Relaxed point defects in MgMo3Se4 (P-1)

Each is one defect in a periodic cell, named by the atoms that it adds and removes. Nearby atoms may have rearranged, and its site needn't be the most stable one. Unless it was free, the lattice is the bulk crystal's, which may come from another functional.

One Se vacancy (Mg8Mo24Se31), relaxed in r2SCANh:
63
Lattice="5.9173 6.0156 6.896 8.0362 -6.021 -6.8957 -6.3985 7.8152 -6.891" pbc="T T T"
Mo 2.859 4.204 -10.055
Mo 4.338 -0.395 -9.753
Se 0.289 3.229 -9.428
Mo 5.205 -2.593 -8.589
Mo -1.985 4.317 -8.606
Mo 4.974 4.284 -8.593
Se 6.469 -0.364 -8.223
Se -0.723 6.559 -8.227
Se 6.266 6.563 -8.204
Se 2.825 5.471 -7.723
Mg 4.224 1.121 -7.108
Mg 0.664 4.414 -6.887
Mg 7.635 4.451 -6.909
Mg 7.946 -2.628 -6.847
Se 5.768 -3.642 -6.05
Se 5.521 3.255 -6.067
Se -1.463 3.288 -6.029
Se 2.112 2.234 -5.635
Mo 3.373 4.462 -5.177
Se 4.951 -0.245 -4.846
Se -2.265 6.685 -4.703
Se 4.75 6.666 -4.739
Se 8.335 -1.407 -4.338
Se 1.118 5.549 -4.343
Se 8.091 5.565 -4.321
Mo 4.228 2.243 -4.034
Mo 4.012 9.165 -4.01
Mo -2.99 9.145 -3.926
Mo 5.784 -2.4 -3.681
Mo 5.525 4.497 -3.651
Mo -1.458 4.521 -3.644
Mo 1.989 3.358 -3.242
Mo 8.956 3.372 -3.211
Mo 1.77 10.279 -3.224
Mo 3.542 -1.292 -2.896
Mo 10.502 -1.324 -2.857
Mo 3.284 5.608 -2.872
Se -0.585 2.336 -2.535
Se 6.394 2.31 -2.546
Se -0.801 9.24 -2.505
Se 2.772 1.19 -2.151
Se 9.753 1.201 -2.127
Se 2.558 8.118 -2.126
Mo 4.149 3.392 -1.718
Se 5.418 5.624 -1.315
Se 8.957 4.612 -0.86
Se 1.989 4.564 -0.846
Se 1.782 11.516 -0.839
Mg 3.471 0.046 0.017
Mg 10.491 0.01 -0.007
Mg 6.828 3.472 0.011
Mg 3.193 6.935 0.024
Se 4.696 2.356 0.865
Se 8.267 1.315 1.336
Se 1.025 8.26 1.346
Se 1.284 1.267 1.396
Mo 9.531 3.556 1.706
Mo 2.296 10.489 1.734
Mo 2.545 3.514 1.755
Se 3.899 5.747 2.153
Se 7.28 4.634 2.54
Mo 3.164 8.272 2.894
Mo 4.711 3.592 3.252
